Relaxed structures from a DFT study of interstitial Cu in In3AlAs4 (P-43m)

They can include metastable forms and reference structures, such as a clean host or a free molecule. Learned potentials proposed many of the starting structures, and made any amorphous part.

A periodic cell (Al6As24CuIn18, charge +1), relaxed in r2SCAN+rVV10:
49
Lattice="-5.9727 -5.9727 5.9727 -5.9727 5.9727 5.9727 -5.9727 0 -11.9455" pbc="T T T"
As -7.389 1.414 -7.421
In -8.958 -2.942 -5.976
Al -5.973 -0.002 -5.967
In -8.957 2.932 -5.977
As -10.517 -4.546 -4.536
As -7.39 -1.431 -4.532
As -10.523 1.415 -4.526
As -4.541 1.43 -4.55
In -11.956 -2.947 -2.951
In -8.946 0 -2.985
In -2.99 0.002 -2.985
In -11.932 3.027 -3.025
In -5.938 2.956 -2.952
As -10.492 -1.423 -1.422
As -4.541 -1.426 -1.432
As -13.368 1.427 -1.439
As -7.407 1.426 -1.424
As -10.522 4.525 -1.413
In -8.953 -2.99 0.006
Cu -14.922 -0.009 0
Al -11.918 0.006 0.001
Al -5.972 -0.006 -0.002
Al -0.02 0.005 -0.006
In -8.951 2.979 0.009
As -13.365 -1.434 1.428
As -7.401 -1.429 1.427
As -1.448 -1.425 1.416
As -10.507 1.433 1.438
As -4.535 1.424 1.42
As -7.405 4.556 1.429
In -6.001 2.956 2.948
In -5.983 -2.986 2.979
In -14.926 -0.006 3.04
In -8.946 0.003 2.98
In -2.993 0 2.981
In -11.932 2.985 2.99
As -7.404 -4.541 4.533
As -10.507 -1.414 4.538
As -4.551 -1.429 4.527
As -13.365 1.44 4.547
As -7.399 1.432 4.548
In -8.966 -2.994 5.959
Al -11.943 -0.001 5.972
Al -5.966 0 5.963
In -8.966 2.984 5.961
As -7.389 -1.45 7.378
As -10.523 1.44 7.396
In -8.953 -0.003 8.895
As -10.514 -1.431 10.509

A periodic cell (Al6As24CuIn18, charge -1), relaxed in r2SCAN+rVV10:
49
Lattice="-5.9727 -5.9727 5.9727 -5.9727 5.9727 5.9727 -5.9727 0 -11.9455" pbc="T T T"
As -7.382 1.466 -7.479
As -10.503 4.52 -7.406
In -8.937 -2.771 -6.007
Al -11.952 0.034 -5.958
Al -5.969 0.124 -5.974
In -8.94 2.952 -5.977
As -10.469 -4.587 -4.589
As -13.335 -1.447 -4.558
As -7.39 -1.237 -4.544
As -10.518 1.443 -4.524
As -4.486 1.475 -4.549
In -11.856 -2.983 -3.028
In -14.891 -0.04 -2.98
In -11.987 3.005 -3.03
In -3.105 -0.082 -2.916
In -8.957 0.074 -2.928
As -4.796 -1.611 -1.632
As -10.503 -1.419 -1.418
As -13.369 1.429 -1.447
As -7.359 1.468 -1.404
As -10.602 4.488 -1.357
Al -5.897 -0.048 -0.066
In -8.913 -2.928 0.034
In -8.885 3.026 0.027
Al -11.862 0.072 0.08
Cu -14.011 0.98 0.98
As -13.391 -1.456 1.44
As -1.478 -1.43 1.378
As -10.297 1.392 1.446
As -4.534 1.434 1.396
As -7.326 -1.414 1.45
As -7.39 4.577 1.496
In -12.47 2.443 2.449
In -5.976 -3.057 2.966
In -11.905 -2.989 2.991
In -2.99 0.013 2.954
In -5.971 2.964 2.979
In -8.847 -0.025 3.057
In -14.932 -0.053 3.207
As -7.434 -4.589 4.522
As -4.613 -1.384 4.486
As -10.497 -1.413 4.563
As -7.394 1.483 4.601
As -13.348 1.397 4.714
In -9.081 3.082 5.872
In -8.933 -2.989 5.959
Al -5.982 5.959 5.954
Al -11.893 -0.01 6.07
As -10.43 1.425 7.422

A periodic cell (Al6As24CuIn18, atomic moments summing to 0.5 μB), relaxed in r2SCAN+rVV10:
49
Lattice="-5.9727 -5.9727 5.9727 -5.9727 5.9727 5.9727 -5.9727 0 -11.9455" pbc="T T T"
In -8.946 -0.008 -8.967
As -7.384 1.417 -7.416
In -8.958 -2.936 -5.978
Al -5.966 0.002 -5.966
In -8.956 2.94 -5.975
As -10.51 -4.535 -4.537
As -7.39 -1.423 -4.528
As -10.526 1.412 -4.535
As -4.523 1.412 -4.542
In -5.952 -2.975 -2.978
In -11.939 -2.941 -2.96
In -8.963 -0.007 -2.979
In -2.963 -0.007 -2.986
In -5.952 2.941 -2.957
In -11.941 3.026 -3.019
As -10.511 -1.416 -1.396
As -4.534 -1.417 -1.43
As -13.374 1.438 -1.442
As -7.414 1.41 -1.416
As -10.517 4.545 -1.424
In -8.955 -2.99 0.009
Al -17.902 0.006 -0.012
Cu -14.923 -0.012 0.001
Al -11.955 0.008 0.008
Al -5.971 -0.002 -0.005
In -8.962 2.976 0.001
As -13.367 -1.446 1.438
As -7.409 -1.415 1.422
As -10.528 1.435 1.436
As -4.524 1.402 1.411
As -7.399 4.527 1.421
In -5.992 -2.97 2.975
In -14.919 0.004 3.024
In -8.972 -0.002 2.981
In -5.975 2.94 2.951
As -7.386 -4.536 4.536
As -4.553 -1.418 4.525
As -13.357 1.447 4.549
As -7.413 1.417 4.538
As -4.539 4.532 4.53
As -10.513 -1.438 4.551
In -8.956 -2.998 5.969
Al -11.947 -0.01 5.972
Al -5.979 0.001 5.965
In -8.962 2.983 5.958
As -7.399 -1.431 7.394
As -10.538 1.451 7.391
As -7.403 4.553 7.367
In -8.967 0.011 8.907

A periodic cell (Al6As24CuIn18, charge +1), relaxed in r2SCAN+rVV10:
49
Lattice="-5.9727 -5.9727 5.9727 -5.9727 5.9727 5.9727 -5.9727 0 -11.9455" pbc="T T T"
As -7.416 1.391 -7.403
As -10.533 4.503 -7.376
In -9.035 -3.022 -5.975
Al -5.993 -0.014 -5.958
In -8.945 2.96 -5.973
As -10.494 1.386 -4.554
As -10.538 -4.591 -4.514
As -13.378 -1.455 -4.536
As -7.425 -1.458 -4.528
As -4.54 1.394 -4.544
In -11.968 -3.019 -2.979
In -2.999 -0.03 -2.982
In -11.958 2.943 -3.043
In -5.967 2.96 -3.01
In -9.017 -0.028 -2.926
As -13.408 1.396 -1.453
As -7.377 1.384 -1.46
As -10.557 -1.474 -1.402
As -4.549 -1.463 -1.43
As -10.562 4.461 -1.388
In -8.969 -3.015 0.005
Al -11.964 -0.015 0.023
Al -5.97 -0.03 0.003
In -8.887 2.949 -0.008
Cu -12.093 2.783 0.173
As -7.412 -1.456 1.42
As -13.392 -1.449 1.446
As -10.457 1.372 1.427
As -4.539 1.4 1.425
As -7.397 4.524 1.446
In -5.998 -3.021 2.983
In -14.956 -0.047 3.007
In -3.003 -0.029 2.993
In -11.943 2.922 3.034
In -5.963 2.955 2.978
In -8.916 -0.077 3.054
As -7.419 -4.572 4.543
As -4.574 -1.455 4.533
As -10.54 -1.467 4.55
As -13.408 1.374 4.552
As -7.391 1.421 4.552
In -8.962 -3.01 5.973
Al -11.952 -0.026 5.98
Al -5.981 -0.026 5.979
In -8.961 2.962 5.973
Al -5.993 5.951 5.975
As -10.53 1.42 7.395
As -7.42 4.526 7.403
In -9.033 -0.078 8.924

A periodic cell (Al6As24CuIn18, charge +1), relaxed in r2SCAN+rVV10:
49
Lattice="-5.9727 -5.9727 5.9727 -5.9727 5.9727 5.9727 -5.9727 0 -11.9455" pbc="T T T"
Al -5.982 0.001 -11.901
As -7.402 -1.426 -10.471
In -8.958 0.003 -8.922
As -10.52 -1.429 -7.38
As -7.414 1.44 -7.355
In -9.013 2.969 -5.954
In -8.98 -2.985 -5.944
Al -11.94 -0.006 -5.944
Al -5.995 -0.002 -5.933
As -10.533 -4.53 -4.505
As -13.383 -1.421 -4.52
As -7.425 -1.432 -4.511
As -10.529 1.423 -4.494
As -4.537 1.399 -4.511
In -11.978 -2.988 -2.958
In -14.925 -0.002 -2.953
In -8.97 -0.003 -2.952
In -2.959 -0.003 -2.953
In -5.984 2.917 -2.951
In -11.965 2.975 -2.95
In -5.978 -2.928 -2.937
As -16.492 -1.408 -1.394
As -10.549 -1.42 -1.415
As -4.515 -1.421 -1.392
As -13.393 1.436 -1.387
As -7.426 1.409 -1.374
As -10.549 4.526 -1.378
As -7.441 -4.511 -1.344
Al -11.959 0.009 0.02
Al -5.953 0.003 0.03
In -8.938 3.023 0.026
In -9.039 -2.916 0.083
As -7.367 -1.446 1.449
As -13.379 -1.433 1.479
As -10.504 1.417 1.473
As -4.537 1.435 1.461
As -7.38 4.538 1.471
In -5.954 -3.007 3.015
In -15.007 0.007 3.045
In -8.876 0 3.014
Cu -12.103 0.159 3.031
In -5.952 2.984 3.027
As -10.522 -1.418 4.54
As -7.394 -4.54 4.572
As -7.384 1.445 4.588
In -8.946 -2.997 6.01
Al -11.935 0.003 6.015
In -8.947 2.989 6.016
As -10.495 1.425 7.43

A periodic cell (Al12As48CuIn36, charge +1), relaxed in r2SCAN+rVV10:
97
Lattice="5.9727 11.9455 5.9727 5.9727 5.9727 -11.9455 -5.9727 11.9455 -5.9727" pbc="T T T"
As 1.425 19.35 -16.487
In 2.987 17.918 -14.866
As 4.533 13.363 -13.364
As 1.416 16.475 -13.36
As 4.548 25.324 -13.364
Al 5.977 11.948 -11.938
In 2.987 14.929 -11.935
Al 0.002 17.924 -11.942
Al 5.972 17.914 -11.936
In 2.987 20.905 -11.934
As 4.546 10.515 -10.524
As 1.426 13.364 -10.514
As -1.44 16.499 -10.527
As 4.541 16.488 -10.515
As 1.428 19.346 -10.514
As 4.547 22.463 -10.515
As 7.388 25.308 -10.505
In 0.011 8.958 -8.964
In 2.994 11.946 -8.957
In 5.972 14.933 -8.959
In 0.024 14.968 -8.994
In 2.985 17.917 -8.959
In 8.952 17.919 -8.957
In 5.973 20.902 -8.96
In 2.986 23.891 -8.962
In 8.958 23.881 -8.958
In 5.964 26.876 -8.958
In 5.951 8.996 -8.922
As 4.544 7.396 -7.404
As 1.436 10.513 -7.406
As 7.415 10.526 -7.391
As -1.422 13.376 -7.402
As 4.549 13.37 -7.403
As 1.428 16.486 -7.395
As 7.398 16.49 -7.401
As 4.545 19.343 -7.405
As 1.428 22.462 -7.405
As 7.4 22.459 -7.4
As 4.542 25.318 -7.401
In 2.994 8.963 -5.973
Cu -2.977 11.939 -5.967
Al 0.033 11.944 -5.971
Al 5.975 11.95 -5.969
In 2.993 14.926 -5.976
In 8.953 14.936 -5.973
In -2.986 14.995 -5.974
Al -0.002 17.921 -5.98
Al 5.97 17.916 -5.975
Al 11.918 17.919 -5.974
In 2.986 20.902 -5.987
In 8.956 20.901 -5.974
Al 5.974 23.891 -5.98
As 1.427 7.405 -4.554
As 1.439 19.338 -4.554
As 7.4 19.343 -4.55
As 4.557 22.449 -4.558
As -1.42 10.514 -4.539
As 4.55 10.517 -4.549
As 1.434 13.378 -4.541
As 7.403 13.376 -4.543
As -1.416 16.503 -4.532
As 4.547 16.485 -4.549
As 10.515 16.488 -4.542
In 2.989 23.894 -3.053
In 2.987 5.985 -2.988
In 5.972 8.96 -2.988
In 2.994 11.944 -2.993
In 0.008 14.933 -2.985
In 5.974 14.931 -2.989
In 2.989 17.908 -2.992
In 8.955 17.92 -2.992
In -0.024 20.872 -3.023
In 0.029 8.922 -2.946
As 1.417 4.558 -1.442
As 4.542 7.405 -1.428
As 1.429 10.527 -1.429
As -1.416 13.386 -1.415
As 4.544 13.373 -1.433
As 1.432 16.489 -1.428
As 7.402 16.491 -1.433
As 4.56 19.335 -1.444
As 1.429 22.462 -1.432
In 2.987 8.962 0
Al 5.972 11.943 -0.011
In 2.988 14.927 -0.001
In 8.958 14.934 -0.011
Al 0 17.909 -0.002
Al 5.976 17.91 -0.001
In 2.989 20.84 0
As 1.43 7.406 1.429
As 4.545 10.527 1.429
As 1.428 13.373 1.428
As 7.387 13.386 1.414
As 4.544 16.491 1.425
In 2.988 5.985 2.988
In 5.966 14.934 2.983
As 4.542 13.377 4.539

A periodic cell (Al6As24CuIn18, charge +1), relaxed in r2SCAN+rVV10:
49
Lattice="-5.9727 -5.9727 5.9727 -5.9727 5.9727 5.9727 -5.9727 0 -11.9455" pbc="T T T"
In -8.914 -0.047 -8.996
As -7.35 1.389 -7.454
As -10.474 -1.435 -7.418
In -8.95 -3.02 -5.994
Al -11.899 -0.005 -5.991
Al -5.933 -0.006 -5.985
In -8.84 2.942 -5.985
As -10.486 -4.57 -4.553
As -13.316 -1.472 -4.585
As -7.359 -1.472 -4.596
As -4.508 1.417 -4.554
As -10.463 1.409 -4.507
In -11.891 -2.995 -3.001
In -8.844 -0.078 -2.972
In -2.958 -0.023 -3.009
In -11.918 2.969 -2.943
As -4.522 -1.441 -1.456
As -16.443 -1.447 -1.445
As -10.476 -1.437 -1.446
As -13.373 1.389 -1.445
As -7.356 1.435 -1.448
As -10.477 4.539 -1.437
In -8.93 -3.019 -0.027
Al -17.886 -0.005 -0.02
Al -11.915 -0.013 -0.023
Al -5.942 -0.011 -0.024
In -8.933 2.964 -0.024
As -7.345 -1.473 1.389
As -13.323 -1.443 1.421
As -10.5 1.43 1.404
As -4.487 1.392 1.4
As -7.383 4.536 1.394
In -8.967 -0.082 2.877
In -5.943 2.961 2.889
In -11.889 -2.99 2.975
In -5.945 -2.997 2.996
In -14.902 -0.027 2.96
In -11.925 2.969 2.978
As -7.374 -4.573 4.515
As -10.468 -1.435 4.539
As -13.353 1.404 4.514
As -7.418 1.385 4.492
Cu -5.701 2.676 5.684
In -8.919 -3.015 5.94
Al -11.921 -0.007 5.947
In -8.987 2.948 5.945
As -7.346 4.471 7.346
As -10.509 1.402 7.413
In -8.888 -0.03 8.879

A periodic cell (Al6As24CuIn18, charge +1), relaxed in HSE06:
49
Lattice="-5.9727 -5.9727 5.9727 -5.9727 5.9727 5.9727 -5.9727 0 -11.9455" pbc="T T T"
As -7.394 1.411 -7.421
In -8.958 -2.936 -5.976
Al -5.971 0.002 -5.964
In -8.956 2.927 -5.977
As -10.523 -4.538 -4.533
As -7.393 -1.429 -4.533
As -10.519 1.414 -4.529
As -4.535 1.433 -4.547
In -11.965 -2.947 -2.951
In -8.946 -0.002 -2.983
In -2.991 -0.004 -2.984
In -11.921 3.025 -3.026
In -5.934 2.952 -2.947
As -10.495 -1.428 -1.425
As -4.544 -1.429 -1.433
As -13.363 1.433 -1.443
As -7.409 1.429 -1.424
As -10.52 4.527 -1.412
In -8.949 -2.988 0.007
Cu -14.924 -0.008 0.002
Al -11.913 0.006 0.003
Al -5.971 -0.004 -0.001
Al -0.026 0.006 -0.006
In -8.952 2.979 0.01
As -13.362 -1.441 1.435
As -7.398 -1.431 1.429
As -1.445 -1.431 1.42
As -10.506 1.435 1.442
As -4.532 1.429 1.42
As -7.406 4.554 1.429
In -6.004 2.953 2.944
In -5.977 -2.985 2.98
In -14.928 -0.005 3.043
In -8.947 -0.003 2.979
In -2.993 -0.003 2.976
In -11.935 2.987 2.988
As -7.406 -4.538 4.526
As -10.507 -1.417 4.54
As -4.547 -1.426 4.527
As -13.366 1.442 4.545
As -7.403 1.434 4.543
As -4.548 4.536 4.533
In -8.963 -2.994 5.956
Al -11.944 0.001 5.972
Al -5.97 0.002 5.962
In -8.966 2.986 5.958
As -7.393 -1.447 7.38
As -10.519 1.443 7.396
In -8.955 -0.005 8.895

A periodic cell (Al6As24CuIn18, net moment 1 μB), relaxed in HSE06:
49
Lattice="-5.9727 -5.9727 5.9727 -5.9727 5.9727 5.9727 -5.9727 0 -11.9455" pbc="T T T"
In -8.943 -0.009 -8.973
As -7.387 1.418 -7.417
In -8.957 -2.933 -5.977
Al -5.965 0.004 -5.966
In -8.956 2.938 -5.977
As -10.514 -4.527 -4.531
As -7.395 -1.42 -4.527
As -10.521 1.414 -4.535
As -4.518 1.412 -4.538
In -5.955 -2.973 -2.979
In -11.952 -2.934 -2.959
In -8.967 -0.01 -2.974
In -2.96 -0.011 -2.985
In -11.928 3.033 -3.021
In -5.943 2.931 -2.948
As -10.514 -1.42 -1.397
As -4.534 -1.42 -1.433
As -13.37 1.446 -1.448
As -7.415 1.412 -1.415
As -10.511 4.548 -1.422
In -8.956 -2.989 0.013
Al -17.903 0.007 -0.011
Cu -14.924 -0.014 0.002
Al -11.956 0.008 0.009
Al -5.971 -0.003 -0.003
In -8.962 2.976 0.002
As -13.361 -1.455 1.447
As -7.409 -1.418 1.428
As -10.528 1.44 1.439
As -4.522 1.406 1.41
As -7.4 4.526 1.42
In -5.986 2.93 2.944
In -5.985 -2.971 2.974
In -14.918 0.003 3.026
In -8.978 -0.006 2.981
As -7.384 -4.533 4.531
As -4.548 -1.417 4.523
As -7.419 1.415 4.535
As -13.361 1.452 4.548
As -4.548 4.524 4.523
As -10.513 -1.44 4.553
In -8.953 -3 5.964
Al -11.947 -0.006 5.971
Al -5.979 0.004 5.965
In -8.96 2.985 5.953
As -7.406 -1.428 7.39
As -10.53 1.454 7.39
As -7.401 4.549 7.37
In -8.969 0.008 8.907

A periodic cell (Al6As24CuIn18, charge -1), relaxed in HSE06:
49
Lattice="-5.9727 -5.9727 5.9727 -5.9727 5.9727 5.9727 -5.9727 0 -11.9455" pbc="T T T"
As -7.388 1.468 -7.48
As -10.5 4.524 -7.399
In -8.94 -2.771 -6.009
Al -5.972 0.125 -5.972
In -8.939 2.954 -5.975
As -10.476 -4.576 -4.58
As -13.343 -1.444 -4.559
As -7.389 -1.242 -4.544
As -10.522 1.443 -4.526
As -4.484 1.468 -4.538
In -11.866 -2.976 -3.023
In -14.899 -0.035 -2.982
In -11.975 3.012 -3.026
In -3.103 -0.084 -2.903
In -8.954 0.074 -2.934
As -4.794 -1.614 -1.634
As -13.37 1.435 -1.457
As -10.494 -1.422 -1.423
As -7.355 1.457 -1.403
As -10.595 4.491 -1.349
Al -5.881 -0.05 -0.066
In -8.914 -2.935 0.036
In -8.88 3.019 0.026
Al -11.861 0.067 0.071
Cu -14.019 0.967 0.968
As -13.385 -1.462 1.448
As -7.325 -1.413 1.442
As -1.472 -1.437 1.383
As -10.3 1.39 1.442
As -4.536 1.444 1.406
As -7.399 4.573 1.504
In -12.479 2.432 2.44
In -2.987 0.014 2.948
In -11.901 -2.994 2.999
In -5.971 -3.047 2.962
In -5.97 2.97 2.989
In -8.849 -0.028 3.051
In -14.936 -0.053 3.206
As -7.426 -4.58 4.517
As -4.607 -1.381 4.481
As -10.494 -1.413 4.563
As -7.404 1.488 4.599
As -13.348 1.395 4.712
In -9.082 3.089 5.871
In -8.934 -2.992 5.957
Al -5.983 0.035 5.981
Al -5.982 5.965 5.959
Al -11.9 -0.015 6.072
As -10.435 1.431 7.415

A periodic cell (Al6As24CuIn18, charge +1), relaxed in DD-RSH-CAM:
49
Lattice="-5.9727 -5.9727 5.9727 -5.9727 5.9727 5.9727 -5.9727 0 -11.9455" pbc="T T T"
As -7.391 1.407 -7.418
In -8.958 -2.933 -5.976
Al -5.97 0.002 -5.963
In -8.957 2.924 -5.977
As -10.529 -4.536 -4.53
As -7.39 -1.425 -4.534
As -10.522 1.409 -4.532
As -4.537 1.429 -4.549
In -11.967 -2.947 -2.95
In -8.946 -0.002 -2.982
In -2.991 -0.005 -2.984
In -11.919 3.026 -3.026
In -5.932 2.952 -2.947
As -10.497 -1.425 -1.422
As -4.547 -1.426 -1.431
As -13.357 1.436 -1.446
As -7.405 1.426 -1.421
As -10.523 4.53 -1.407
In -8.949 -2.988 0.008
Cu -14.924 -0.008 0.001
Al -11.912 0.006 0.003
Al -5.971 -0.004 -0.001
Al -0.028 0.006 -0.007
In -8.952 2.979 0.01
As -13.355 -1.443 1.437
As -7.395 -1.428 1.426
As -1.443 -1.428 1.417
As -10.508 1.432 1.44
As -4.536 1.427 1.417
As -7.404 4.556 1.426
In -6.005 2.953 2.944
In -5.977 -2.985 2.98
In -14.927 -0.005 3.046
In -8.947 -0.004 2.98
In -2.993 -0.002 2.975
In -11.935 2.988 2.988
As -7.404 -4.541 4.529
As -10.509 -1.414 4.543
As -4.551 -1.422 4.529
As -13.362 1.44 4.549
As -7.402 1.431 4.546
As -4.555 4.533 4.531
In -8.963 -2.995 5.956
Al -11.943 0 5.972
Al -5.97 0.002 5.961
In -8.966 2.986 5.957
As -7.39 -1.445 7.375
As -10.523 1.441 7.392
In -8.956 -0.005 8.892

A periodic cell (Al6As24CuIn18, net moment 1 μB), relaxed in DD-RSH-CAM:
49
Lattice="-5.9727 -5.9727 5.9727 -5.9727 5.9727 5.9727 -5.9727 0 -11.9455" pbc="T T T"
In -8.943 -0.011 -8.973
As -7.383 1.416 -7.417
In -8.958 -2.929 -5.977
Al -5.966 0.004 -5.966
In -8.956 2.935 -5.977
As -10.52 -4.527 -4.529
As -7.391 -1.418 -4.527
As -10.525 1.412 -4.535
As -4.521 1.41 -4.54
In -5.952 -2.973 -2.977
In -11.953 -2.929 -2.959
In -8.967 -0.011 -2.974
In -2.959 -0.008 -2.983
In -11.927 3.037 -3.021
In -5.94 2.928 -2.946
As -13.364 1.446 -1.45
As -10.515 -1.421 -1.394
As -4.536 -1.414 -1.43
As -7.413 1.41 -1.414
As -10.513 4.549 -1.416
In -8.954 -2.989 0.016
Al -17.907 0.005 -0.01
Cu -14.924 -0.015 0.001
Al -11.951 0.007 0.008
Al -5.971 0.001 -0.004
In -8.96 2.974 0.003
As -13.353 -1.456 1.447
As -7.406 -1.412 1.424
As -10.532 1.438 1.435
As -4.525 1.403 1.409
As -7.397 4.529 1.419
In -5.988 2.927 2.942
In -5.988 -2.971 2.972
In -14.917 0.001 3.031
In -8.978 -0.003 2.979
As -7.381 -4.535 4.535
As -4.552 -1.414 4.524
As -7.416 1.413 4.537
As -4.557 4.523 4.522
As -10.515 -1.437 4.553
As -13.357 1.45 4.553
In -8.961 2.984 5.95
In -8.957 -3.001 5.963
Al -11.947 -0.006 5.972
Al -5.978 0.003 5.965
As -7.404 -1.427 7.385
As -10.534 1.453 7.386
As -7.4 4.548 7.366
In -8.97 0.006 8.903

A periodic cell (Al6As24CuIn18, charge -1), relaxed in DD-RSH-CAM:
49
Lattice="-5.9727 -5.9727 5.9727 -5.9727 5.9727 5.9727 -5.9727 0 -11.9455" pbc="T T T"
As -7.389 1.466 -7.478
As -10.503 4.526 -7.393
In -8.944 -2.768 -6.014
Al -5.973 0.13 -5.971
In -8.934 2.957 -5.97
As -10.48 -4.569 -4.574
As -13.343 -1.438 -4.562
As -7.386 -1.239 -4.546
As -10.521 1.441 -4.532
As -4.478 1.462 -4.542
In -11.874 -2.973 -3.021
In -14.897 -0.034 -2.976
In -11.971 3.015 -3.035
In -3.108 -0.09 -2.897
In -8.953 0.077 -2.933
As -4.813 -1.624 -1.645
As -13.358 1.443 -1.457
As -10.494 -1.423 -1.425
As -7.351 1.452 -1.397
As -10.605 4.49 -1.341
Al -5.877 -0.055 -0.07
In -8.911 -2.935 0.034
In -8.881 3.019 0.026
Al -11.856 0.063 0.067
Cu -14.023 0.962 0.963
As -7.32 -1.409 1.438
As -1.471 -1.433 1.376
As -10.302 1.385 1.441
As -4.541 1.441 1.4
As -13.371 -1.462 1.458
As -7.398 4.577 1.504
In -12.476 2.437 2.445
In -2.989 0.014 2.946
In -11.894 -3.005 3.002
In -5.972 -3.049 2.961
In -5.97 2.971 2.988
In -8.847 -0.032 3.054
In -14.941 -0.058 3.209
As -7.425 -4.585 4.52
As -4.616 -1.375 4.48
As -10.498 -1.411 4.566
As -7.404 1.491 4.603
As -13.343 1.389 4.714
In -9.089 3.096 5.866
In -8.934 -2.991 5.956
Al -5.986 0.038 5.98
Al -5.979 5.97 5.962
Al -11.898 -0.016 6.076
As -10.431 1.429 7.413
